Relaxed point defects in GeSi4Br2 (P-3m1)

Each is one defect in a periodic cell, named by the atoms that it adds and removes. Nearby atoms may have rearranged, and its site needn't be the most stable one. Unless it was free, the lattice is the bulk crystal's, which may come from another functional.

Si in place of one Br atom (Br27Ge14Si57, charge +1), loosely relaxed in r2SCAN+rVV10:
98
Lattice="-7.7749 -6.7333 0 -9.7187 3.3666 0 -1.9437 3.3666 -25.9169" pbc="T T T"
Ge -9.718 -1.131 -25.552
Ge -9.719 5.604 -25.558
Ge -13.602 -1.128 -25.472
Ge -11.674 2.235 -25.461
Ge -7.782 2.24 -25.478
Ge -3.902 2.23 -25.513
Ge -15.59 2.217 -25.393
Si -9.734 -1.154 -23.167
Si -9.734 5.601 -23.171
Si -7.812 2.22 -23.065
Si -3.947 2.188 -23.104
Si -13.65 -1.137 -23.048
Si -11.71 2.195 -23.034
Si -15.672 2.171 -22.943
Si -11.666 -2.267 -22.455
Si -11.665 4.492 -22.458
Si -13.664 1.11 -22.268
Si -9.742 1.079 -22.342
Si -5.88 1.088 -22.293
Si -7.819 4.479 -22.34
Si -7.937 -2.339 -22.205
Br -11.244 -2.229 -20.14
Br -9.606 1.05 -20.102
Br -5.755 1.192 -20.062
Br -7.759 4.622 -20.1
Br -11.427 4.838 -20.141
Br -13.551 1.147 -20.034
Si -8.734 -2.806 -19.866
Br -17.446 -1.162 -17.085
Br -13.59 -1.131 -17.124
Br -9.727 -1.077 -17.086
Br -5.849 -1.132 -17.129
Br -11.658 2.247 -17.128
Br -7.769 2.245 -17.122
Br -3.876 2.24 -17.125
Si -13.605 -1.111 -14.886
Si -5.837 -1.11 -14.891
Si -11.665 2.261 -14.89
Si -7.776 2.259 -14.887
Si -3.888 2.258 -14.884
Si -17.489 -1.114 -14.841
Si -9.723 -1.099 -14.84
Si -9.726 -3.362 -14.129
Si -15.545 0.009 -14.128
Si -11.677 0.013 -14.125
Si -7.773 0.01 -14.125
Si -3.894 0.003 -14.142
Si -9.724 3.36 -14.125
Si -5.836 3.371 -14.138
Si -13.603 -3.372 -11.781
Si -9.715 -3.371 -11.774
Si -15.544 -0.003 -11.772
Si -11.661 -0.002 -11.771
Si -7.768 -0.003 -11.77
Si -3.885 -0.004 -11.783
Si -9.714 3.359 -11.771
Si -15.548 -2.258 -11.029
Si -11.664 -2.258 -11.031
Si -7.773 -2.257 -11.028
Si -13.606 1.112 -11.025
Si -9.718 1.107 -11.023
Si -5.828 1.11 -11.026
Si -1.944 1.107 -11.03
Br -15.541 -2.233 -8.801
Br -11.655 -2.232 -8.803
Br -7.768 -2.233 -8.8
Br -13.601 1.14 -8.798
Br -9.715 1.134 -8.795
Br -5.821 1.136 -8.799
Br -1.939 1.135 -8.802
Br -7.773 -4.472 -5.835
Br -11.662 -4.449 -5.828
Br -13.581 -1.105 -5.838
Br -9.73 -1.12 -5.823
Br -5.815 -1.115 -5.828
Br -7.775 2.242 -5.834
Br -11.676 2.251 -5.824
Si -11.673 -4.486 -3.605
Si -7.786 -4.489 -3.611
Si -13.612 -1.128 -3.617
Si -9.737 -1.128 -3.6
Si -5.84 -1.128 -3.604
Si -11.681 2.236 -3.6
Si -7.783 2.236 -3.61
Si -9.73 -5.608 -2.879
Si -3.903 -2.253 -2.852
Si -15.55 -2.237 -2.893
Si -7.786 -2.231 -2.871
Si -9.729 1.124 -2.875
Si -5.83 1.124 -2.872
Si -11.678 -2.237 -2.837
Ge -9.726 -5.606 -0.473
Ge -15.535 -2.232 -0.491
Ge -7.78 -2.222 -0.461
Ge -9.724 1.116 -0.467
Ge -5.811 1.125 -0.464
Ge -3.903 -2.269 -0.433
Ge -11.687 -2.225 -0.411

Si in place of one Br atom (Br27Ge14Si57, charge -1), loosely relaxed in r2SCAN+rVV10:
98
Lattice="-7.7749 -6.7333 0 -9.7187 3.3666 0 -1.9437 3.3666 -25.9169" pbc="T T T"
Ge -13.609 -1.133 -25.492
Ge -9.72 -1.134 -25.494
Ge -15.554 2.23 -25.482
Ge -11.667 2.228 -25.489
Ge -7.77 2.233 -25.491
Ge -3.889 2.226 -25.495
Ge -9.724 5.597 -25.482
Si -13.616 -1.137 -23.084
Si -9.723 -1.141 -23.088
Si -15.555 2.225 -23.071
Si -11.671 2.229 -23.081
Si -7.771 2.234 -23.085
Si -3.891 2.218 -23.088
Si -9.724 5.593 -23.072
Si -11.673 -2.262 -22.38
Si -9.719 1.116 -22.375
Si -7.784 -2.255 -22.337
Si -13.61 1.11 -22.334
Si -5.835 1.111 -22.341
Si -11.667 4.475 -22.335
Si -7.779 4.48 -22.334
Br -11.693 -2.309 -20.138
Br -7.809 -2.275 -20.097
Br -13.624 1.086 -20.091
Br -9.711 1.103 -20.132
Br -5.845 1.088 -20.104
Br -11.678 4.441 -20.096
Br -7.791 4.459 -20.094
Si -10.644 -0.656 -17.262
Br -17.465 -1.158 -17.1
Br -5.858 -1.183 -17.14
Br -7.685 2.247 -17.108
Br -3.793 2.209 -17.127
Br -13.16 -1.149 -16.999
Br -11.365 1.798 -17.017
Si -9.87 -1.052 -14.95
Si -5.894 -1.106 -14.889
Si -3.884 2.249 -14.872
Si -7.783 2.26 -14.853
Si -17.528 -1.101 -14.845
Si -13.595 -1.114 -14.651
Si -11.657 2.201 -14.669
Si -9.744 -3.307 -14.175
Si -7.856 0.005 -14.185
Si -3.923 -0.003 -14.177
Si -15.577 0.024 -14.141
Si -5.825 3.337 -14.101
Si -9.705 3.391 -14.098
Si -11.662 -0.012 -13.905
Si -13.584 -3.361 -11.757
Si -9.709 -3.335 -11.817
Si -15.534 0.018 -11.788
Si -7.783 0.015 -11.825
Si -3.874 0.01 -11.817
Si -9.695 3.387 -11.757
Si -11.652 0.014 -11.599
Si -7.763 -2.225 -11.078
Si -5.821 1.118 -11.082
Si -1.928 1.147 -11.092
Si -11.635 -2.259 -10.99
Si -15.518 -2.225 -11.043
Si -13.606 1.15 -11.01
Si -9.681 1.145 -10.996
Br -1.913 1.167 -8.852
Br -11.616 -2.275 -8.755
Br -15.475 -2.174 -8.806
Br -7.756 -2.204 -8.842
Br -5.807 1.127 -8.843
Br -13.626 1.217 -8.774
Br -9.618 1.197 -8.762
Br -11.653 -4.485 -5.836
Br -7.767 -4.477 -5.838
Br -13.595 -1.107 -5.835
Br -9.706 -1.109 -5.833
Br -5.828 -1.108 -5.834
Br -11.648 2.257 -5.836
Br -7.757 2.262 -5.835
Si -11.664 -4.496 -3.603
Si -7.777 -4.495 -3.604
Si -13.607 -1.129 -3.603
Si -9.718 -1.128 -3.601
Si -5.833 -1.127 -3.601
Si -11.662 2.238 -3.603
Si -7.773 2.239 -3.602
Si -9.719 -5.61 -2.863
Si -15.55 -2.243 -2.863
Si -11.662 -2.243 -2.865
Si -7.774 -2.243 -2.862
Si -3.887 -2.244 -2.867
Si -9.716 1.124 -2.865
Si -5.831 1.124 -2.862
Ge -9.719 -5.612 -0.454
Ge -3.886 -2.25 -0.46
Ge -15.55 -2.247 -0.454
Ge -11.666 -2.242 -0.456
Ge -7.772 -2.239 -0.453
Ge -9.716 1.118 -0.456
Ge -5.834 1.125 -0.454

Br in place of one Ge atom (Br29Ge13Si56, charge +1), relaxed in r2SCAN+rVV10:
98
Lattice="-7.7749 -6.7333 0 -9.7187 3.3666 0 -1.9437 3.3666 -25.9169" pbc="T T T"
Ge -7.737 2.23 -25.464
Ge -15.556 2.252 -25.459
Ge -11.741 2.27 -25.454
Ge -3.902 2.27 -25.452
Ge -9.68 5.558 -25.471
Ge -13.586 -1.047 -25.428
Br -9.66 -1.081 -25.074
Si -7.776 2.243 -23.055
Si -9.717 5.611 -23.059
Si -13.605 -1.116 -23.021
Si -15.551 2.242 -23.047
Si -11.677 2.248 -23.047
Si -3.903 2.26 -23.042
Si -9.718 -1.125 -22.66
Si -13.606 1.136 -22.284
Si -5.836 1.127 -22.303
Si -11.67 4.508 -22.321
Si -7.78 4.492 -22.304
Si -11.709 -2.259 -22.196
Si -7.724 -2.267 -22.221
Si -9.722 1.185 -22.235
Br -13.592 1.125 -20.065
Br -5.864 1.085 -20.084
Br -11.686 4.517 -20.099
Br -7.777 4.463 -20.084
Br -11.751 -2.301 -19.978
Br -7.681 -2.321 -20.001
Br -9.739 1.212 -20.013
Br -17.501 -1.145 -17.112
Br -13.621 -1.128 -17.11
Br -9.721 -1.135 -17.117
Br -5.832 -1.134 -17.11
Br -11.672 2.24 -17.114
Br -7.774 2.234 -17.113
Br -3.895 2.224 -17.111
Si -17.493 -1.11 -14.879
Si -13.607 -1.108 -14.877
Si -9.717 -1.108 -14.884
Si -5.83 -1.108 -14.876
Si -11.662 2.259 -14.88
Si -7.773 2.258 -14.879
Si -3.887 2.256 -14.878
Si -9.721 -3.361 -14.137
Si -15.553 0.005 -14.134
Si -11.664 0.005 -14.139
Si -7.778 0.005 -14.136
Si -3.889 0.004 -14.133
Si -9.721 3.371 -14.135
Si -5.833 3.372 -14.136
Si -13.602 -3.372 -11.781
Si -9.713 -3.372 -11.782
Si -15.546 -0.005 -11.779
Si -11.658 -0.005 -11.784
Si -7.771 -0.006 -11.781
Si -3.882 -0.006 -11.779
Si -9.713 3.36 -11.78
Si -15.548 -2.259 -11.034
Si -11.661 -2.258 -11.04
Si -7.774 -2.258 -11.034
Si -13.604 1.107 -11.038
Si -9.718 1.107 -11.038
Si -5.83 1.108 -11.038
Si -1.941 1.108 -11.036
Br -15.543 -2.236 -8.801
Br -11.656 -2.228 -8.808
Br -7.768 -2.231 -8.802
Br -13.595 1.134 -8.806
Br -9.71 1.133 -8.806
Br -5.824 1.133 -8.806
Br -1.933 1.137 -8.804
Br -11.663 -4.441 -5.897
Br -13.602 -1.097 -5.873
Br -9.728 -1.102 -5.862
Br -5.791 -1.107 -5.878
Br -11.629 2.25 -5.88
Br -7.759 2.224 -5.855
Br -7.754 -4.468 -5.838
Si -11.686 -4.485 -3.68
Si -13.602 -1.123 -3.654
Si -5.818 -1.126 -3.659
Si -11.66 2.216 -3.661
Si -7.772 -4.494 -3.615
Si -9.73 -1.128 -3.642
Si -7.781 2.212 -3.635
Si -9.752 -5.625 -2.951
Si -15.528 -2.272 -2.923
Si -11.664 -2.245 -2.9
Si -7.772 -2.216 -2.922
Si -3.887 -2.245 -2.896
Si -9.723 1.116 -2.879
Si -5.822 1.115 -2.897
Ge -10.046 -5.743 -0.623
Ge -15.354 -2.402 -0.564
Ge -7.813 -1.974 -0.559
Ge -3.883 -2.258 -0.487
Ge -11.693 -2.211 -0.494
Ge -5.737 1.086 -0.487
Ge -9.732 1.151 -0.466

Br in place of one Ge atom (Br29Ge13Si56, charge -1), loosely relaxed in r2SCAN+rVV10:
98
Lattice="-7.7749 -6.7333 0 -9.7187 3.3666 0 -1.9437 3.3666 -25.9169" pbc="T T T"
Ge -13.314 -1.219 -25.598
Ge -7.983 2.115 -25.605
Ge -15.834 2.206 -25.576
Ge -11.654 2.159 -25.566
Ge -3.818 2.404 -25.568
Ge -9.638 5.695 -25.584
Br -9.721 -0.765 -24.252
Si -13.504 -1.185 -23.148
Si -15.596 2.19 -23.137
Si -11.603 2.168 -23.114
Si -7.843 2.159 -23.147
Si -3.86 2.25 -23.128
Si -9.697 5.62 -23.141
Si -5.834 1.095 -22.45
Si -7.741 4.454 -22.484
Si -13.587 1.088 -22.444
Si -11.64 4.462 -22.429
Si -11.716 -2.34 -22.031
Si -7.657 -2.336 -22.045
Si -9.689 -1.171 -22.045
Si -9.712 1.191 -21.971
Br -5.942 1.016 -20.203
Br -13.48 1.115 -20.196
Br -7.717 4.501 -20.24
Br -11.723 4.657 -20.187
Br -11.997 -2.469 -19.81
Br -7.386 -2.463 -19.821
Br -9.752 1.656 -19.786
Br -17.505 -1.172 -17.084
Br -13.636 -1.106 -17.085
Br -9.722 -1.128 -17.102
Br -5.818 -1.115 -17.078
Br -11.704 2.244 -17.069
Br -7.74 2.247 -17.081
Br -3.888 2.202 -17.076
Si -17.495 -1.115 -14.859
Si -13.612 -1.103 -14.86
Si -9.718 -1.106 -14.877
Si -5.83 -1.104 -14.854
Si -7.767 2.263 -14.858
Si -3.887 2.253 -14.852
Si -11.671 2.26 -14.847
Si -9.721 -3.358 -14.119
Si -15.558 0.007 -14.113
Si -11.665 0.003 -14.117
Si -7.781 0.008 -14.119
Si -3.895 0.005 -14.097
Si -9.722 3.367 -14.112
Si -5.83 3.376 -14.112
Si -13.601 -3.37 -11.766
Si -9.714 -3.37 -11.77
Si -15.549 -0.005 -11.764
Si -11.659 -0.008 -11.768
Si -7.773 -0.005 -11.77
Si -3.886 -0.008 -11.754
Si -9.715 3.361 -11.765
Si -15.548 -2.259 -11.023
Si -11.661 -2.26 -11.02
Si -7.776 -2.255 -11.022
Si -13.605 1.103 -11.018
Si -9.72 1.108 -11.024
Si -5.833 1.11 -11.023
Si -1.944 1.109 -11.024
Br -15.535 -2.244 -8.801
Br -11.657 -2.236 -8.797
Br -7.773 -2.213 -8.802
Br -13.596 1.121 -8.795
Br -9.717 1.139 -8.803
Br -5.827 1.14 -8.801
Br -1.946 1.131 -8.802
Br -7.767 -4.475 -6.11
Br -11.66 -4.442 -5.866
Br -13.637 -1.107 -5.863
Br -9.875 -1.068 -5.929
Br -5.729 -1.073 -5.935
Br -11.636 2.231 -5.863
Br -7.775 2.153 -5.886
Si -7.771 -4.444 -3.879
Si -9.762 -1.092 -3.688
Si -5.829 -1.093 -3.692
Si -11.663 -4.465 -3.623
Si -13.623 -1.108 -3.617
Si -7.784 2.245 -3.645
Si -11.66 2.252 -3.62
Si -7.804 -2.194 -3.101
Si -9.662 -5.567 -3.015
Si -15.601 -2.223 -3.008
Si -11.679 -2.22 -2.861
Si -3.906 -2.215 -2.882
Si -9.716 1.132 -2.859
Si -5.824 1.138 -2.893
Ge -9.16 -5.414 -0.665
Ge -7.938 -2.584 -0.731
Ge -16.046 -2.192 -0.628
Ge -3.907 -2.193 -0.455
Ge -5.722 1.057 -0.478
Ge -11.811 -2.272 -0.434
Ge -9.678 1.081 -0.427

Br in place of one Si atom (Br29Ge14Si55, charge +1), loosely relaxed in r2SCAN+rVV10:
98
Lattice="-7.7749 -6.7333 0 -9.7187 3.3666 0 -1.9437 3.3666 -25.9169" pbc="T T T"
Ge -13.601 -1.131 -25.47
Ge -9.72 -1.13 -25.465
Ge -15.554 2.231 -25.468
Ge -11.665 2.233 -25.467
Ge -7.777 2.23 -25.473
Ge -3.887 2.232 -25.471
Ge -9.721 5.601 -25.468
Si -13.6 -1.138 -23.059
Si -9.718 -1.139 -23.053
Si -15.552 2.224 -23.058
Si -11.663 2.23 -23.056
Si -7.779 2.227 -23.064
Si -3.884 2.229 -23.059
Si -9.718 5.596 -23.055
Si -11.657 -2.254 -22.311
Si -7.773 -2.254 -22.309
Si -13.604 1.114 -22.32
Si -9.719 1.113 -22.317
Si -5.83 1.112 -22.336
Si -11.658 4.481 -22.312
Si -7.766 4.479 -22.33
Br -11.64 -2.285 -20.075
Br -7.791 -2.291 -20.073
Br -13.617 1.097 -20.084
Br -9.743 1.085 -20.079
Br -5.857 1.073 -20.102
Br -7.73 4.435 -20.097
Br -11.657 4.469 -20.078
Br -17.073 -1.513 -17.162
Br -4.182 1.975 -17.2
Br -5.925 -1.285 -17.129
Br -13.343 -1.13 -17.109
Br -7.886 1.899 -17.119
Br -11.715 2.214 -17.086
Br -9.554 -2.301 -16.451
Si -17.362 -1.313 -14.974
Si -4.001 2.181 -15.003
Si -5.887 -1.214 -14.928
Si -13.585 -1.087 -14.915
Si -7.73 2.282 -14.95
Si -11.757 2.415 -14.886
Si -9.679 -3.593 -14.555
Si -5.813 3.417 -14.163
Si -15.561 -0.046 -14.12
Si -4.037 0.034 -14.094
Si -9.69 3.273 -14.104
Br -9.795 -0.449 -13.974
Si -7.44 0.227 -13.928
Si -12.046 0.339 -13.892
Si -9.711 -3.248 -12.118
Si -13.612 -3.301 -11.803
Si -15.548 0.058 -11.765
Si -9.7 3.411 -11.77
Si -3.909 0.066 -11.74
Si -11.768 0.149 -11.583
Si -7.696 0.119 -11.608
Si -11.651 -2.179 -11.157
Si -1.933 1.23 -11.184
Si -7.805 -2.201 -11.125
Si -15.545 -2.19 -11.019
Si -13.697 1.222 -10.853
Si -9.73 1.199 -10.93
Si -5.774 1.232 -10.891
Br -1.917 1.286 -8.954
Br -11.571 -2.192 -8.929
Br -7.863 -2.216 -8.898
Br -15.503 -2.176 -8.8
Br -9.732 1.247 -8.711
Br -5.75 1.308 -8.682
Br -13.786 1.285 -8.648
Br -11.636 -4.464 -5.823
Br -7.767 -4.471 -5.833
Br -13.589 -1.109 -5.826
Br -9.717 -1.102 -5.827
Br -5.859 -1.093 -5.812
Br -11.664 2.275 -5.821
Br -7.77 2.271 -5.815
Si -11.659 -4.486 -3.589
Si -7.775 -4.487 -3.598
Si -13.606 -1.122 -3.592
Si -9.719 -1.12 -3.593
Si -5.836 -1.118 -3.579
Si -11.664 2.248 -3.589
Si -7.773 2.248 -3.583
Si -15.548 -2.232 -2.85
Si -11.659 -2.234 -2.852
Si -7.776 -2.237 -2.851
Si -3.886 -2.236 -2.854
Si -9.716 1.132 -2.853
Si -9.714 -5.6 -2.85
Si -5.826 1.135 -2.844
Ge -9.71 -5.608 -0.439
Ge -15.549 -2.239 -0.439
Ge -11.66 -2.238 -0.441
Ge -7.774 -2.24 -0.441
Ge -3.882 -2.244 -0.442
Ge -9.713 1.124 -0.441
Ge -5.826 1.127 -0.433

Br in place of one Si atom (Br29Ge14Si55, charge -1), loosely relaxed in r2SCAN+rVV10:
98
Lattice="-7.7749 -6.7333 0 -9.7187 3.3666 0 -1.9437 3.3666 -25.9169" pbc="T T T"
Ge -13.582 -1.125 -25.529
Ge -15.608 2.239 -25.533
Ge -7.818 2.234 -25.521
Ge -11.654 2.266 -25.511
Ge -3.907 2.304 -25.528
Ge -9.705 5.673 -25.535
Ge -9.745 -1.088 -24.928
Si -13.598 -0.994 -23.128
Si -7.895 2.197 -23.127
Si -15.561 2.32 -23.128
Si -3.945 2.275 -23.126
Si -11.645 2.365 -23.115
Si -9.667 5.542 -23.135
Si -9.857 1.007 -22.427
Si -13.572 1.247 -22.388
Si -5.921 1.177 -22.373
Si -7.726 4.41 -22.4
Si -11.702 4.584 -22.368
Si -11.87 -2.297 -22.26
Si -17.151 0.91 -22.163
Br -9.609 -1.986 -21.384
Br -13.301 1.196 -20.165
Br -7.966 4.306 -20.176
Br -12.361 -2.382 -20.065
Br -5.884 1.028 -20.139
Br -9.715 1.238 -20.124
Br -11.719 4.619 -20.125
Br -16.636 0.863 -19.986
Br -17.51 -1.129 -17.106
Br -13.652 -1.095 -17.106
Br -9.725 -1.121 -17.138
Br -5.804 -1.094 -17.088
Br -11.644 2.247 -17.114
Br -7.787 2.236 -17.117
Br -3.899 2.245 -17.113
Si -17.495 -1.108 -14.88
Si -13.611 -1.103 -14.88
Si -9.719 -1.108 -14.909
Si -5.827 -1.101 -14.863
Si -11.661 2.261 -14.889
Si -7.775 2.261 -14.891
Si -3.888 2.261 -14.886
Si -9.723 -3.356 -14.134
Si -15.556 0.008 -14.123
Si -11.662 0.006 -14.138
Si -7.785 0.007 -14.135
Si -3.884 0.01 -14.123
Si -9.721 3.372 -14.129
Si -5.835 3.374 -14.135
Si -13.601 -3.368 -11.779
Si -9.716 -3.365 -11.779
Si -15.547 0.001 -11.771
Si -11.656 -0.002 -11.782
Si -7.772 0 -11.78
Si -3.881 0 -11.771
Si -9.712 3.363 -11.776
Si -15.547 -2.255 -11.024
Si -11.662 -2.254 -11.022
Si -7.776 -2.252 -11.023
Si -13.602 1.112 -11.022
Si -9.718 1.111 -11.02
Si -5.83 1.112 -11.023
Si -1.94 1.114 -11.024
Br -15.538 -2.232 -8.799
Br -11.653 -2.232 -8.795
Br -7.769 -2.226 -8.797
Br -13.596 1.138 -8.796
Br -9.713 1.138 -8.794
Br -5.822 1.137 -8.796
Br -1.932 1.14 -8.799
Br -7.773 -4.473 -5.872
Br -11.637 -4.476 -5.831
Br -13.612 -1.109 -5.83
Br -9.707 -1.103 -5.813
Br -5.853 -1.124 -5.82
Br -11.655 2.277 -5.825
Br -7.773 2.27 -5.836
Si -11.653 -4.483 -3.586
Si -7.775 -4.485 -3.633
Si -13.619 -1.114 -3.586
Si -9.716 -1.119 -3.569
Si -5.847 -1.122 -3.575
Si -11.66 2.264 -3.581
Si -7.774 2.265 -3.59
Si -11.67 -2.225 -2.856
Si -3.885 -2.223 -2.862
Si -9.712 1.145 -2.854
Si -5.827 1.141 -2.864
Si -9.699 -5.58 -2.826
Si -7.781 -2.26 -2.82
Si -15.566 -2.219 -2.837
Ge -3.891 -2.214 -0.457
Ge -5.829 1.136 -0.461
Ge -9.577 -5.498 -0.4
Ge -7.797 -2.366 -0.391
Ge -11.677 -2.207 -0.448
Ge -15.723 -2.135 -0.408
Ge -9.712 1.16 -0.442

Br in place of one Si atom (Br29Ge14Si55, charge -3), relaxed in r2SCAN+rVV10:
98
Lattice="-7.7749 -6.7333 0 -9.7187 3.3666 0 -1.9437 3.3666 -25.9169" pbc="T T T"
Ge -7.838 2.236 -25.561
Ge -11.667 2.301 -25.555
Ge -13.633 -1.102 -25.535
Ge -15.612 2.248 -25.51
Ge -3.932 2.353 -25.507
Ge -9.72 5.696 -25.508
Ge -9.8 -0.968 -25.042
Si -7.872 2.022 -23.173
Si -11.653 2.36 -23.155
Si -13.757 -1.107 -23.138
Si -15.467 2.231 -23.096
Si -4.001 2.362 -23.098
Si -9.661 5.438 -23.106
Si -9.906 0.962 -22.491
Si -5.877 1.088 -22.393
Si -13.512 1.162 -22.437
Si -7.795 4.225 -22.434
Si -11.76 4.608 -22.399
Si -11.903 -2.155 -22.33
Si -16.887 0.722 -22.036
Br -9.231 -1.835 -21.922
Br -5.846 0.987 -20.153
Br -13.238 1.216 -20.213
Br -9.715 1.156 -20.198
Br -7.799 4.134 -20.201
Br -11.667 4.645 -20.154
Br -12.039 -2.292 -20.081
Br -16.553 0.647 -19.841
Br -17.542 -1.179 -17.063
Br -9.747 -1.161 -17.114
Br -13.671 -1.132 -17.095
Br -5.833 -1.115 -17.053
Br -11.677 2.22 -17.093
Br -7.817 2.201 -17.093
Br -3.927 2.223 -17.089
Si -13.628 -1.112 -14.855
Si -9.731 -1.119 -14.873
Si -11.677 2.25 -14.854
Si -7.791 2.249 -14.854
Si -17.513 -1.122 -14.827
Si -5.842 -1.11 -14.818
Si -3.905 2.25 -14.849
Si -9.731 -3.36 -14.128
Si -15.56 0.003 -14.119
Si -11.669 -0.001 -14.142
Si -7.789 0.005 -14.126
Si -3.889 0.007 -14.118
Si -9.727 3.363 -14.12
Si -5.842 3.372 -14.136
Si -13.607 -3.371 -11.793
Si -9.719 -3.368 -11.786
Si -15.55 -0.005 -11.779
Si -11.661 -0.006 -11.797
Si -7.78 -0.003 -11.784
Si -3.882 -0.002 -11.779
Si -9.718 3.358 -11.78
Si -15.541 -2.253 -11.068
Si -11.657 -2.251 -11.072
Si -7.768 -2.249 -11.066
Si -13.595 1.114 -11.07
Si -9.715 1.113 -11.061
Si -5.825 1.115 -11.073
Si -1.933 1.117 -11.065
Br -15.52 -2.217 -8.828
Br -11.638 -2.211 -8.83
Br -7.75 -2.211 -8.825
Br -13.573 1.152 -8.829
Br -9.697 1.154 -8.821
Br -5.805 1.159 -8.831
Br -1.914 1.156 -8.824
Br -11.666 -4.422 -5.851
Br -7.786 -4.442 -5.881
Br -5.827 -1.061 -5.864
Br -9.762 -1.036 -5.861
Br -13.64 -1.067 -5.848
Br -11.679 2.319 -5.842
Br -7.793 2.309 -5.845
Si -11.679 -4.436 -3.605
Si -7.797 -4.441 -3.639
Si -13.645 -1.077 -3.602
Si -9.749 -1.06 -3.616
Si -5.855 -1.074 -3.62
Si -11.684 2.312 -3.596
Si -7.802 2.316 -3.598
Si -11.691 -2.181 -2.872
Si -7.806 -2.188 -2.911
Si -3.903 -2.19 -2.867
Si -9.74 1.195 -2.853
Si -5.857 1.182 -2.881
Si -9.733 -5.536 -2.84
Si -15.585 -2.176 -2.824
Ge -7.825 -2.291 -0.513
Ge -11.695 -2.186 -0.465
Ge -3.895 -2.196 -0.455
Ge -5.859 1.157 -0.477
Ge -9.639 -5.457 -0.417
Ge -15.733 -2.098 -0.384
Ge -9.745 1.212 -0.436
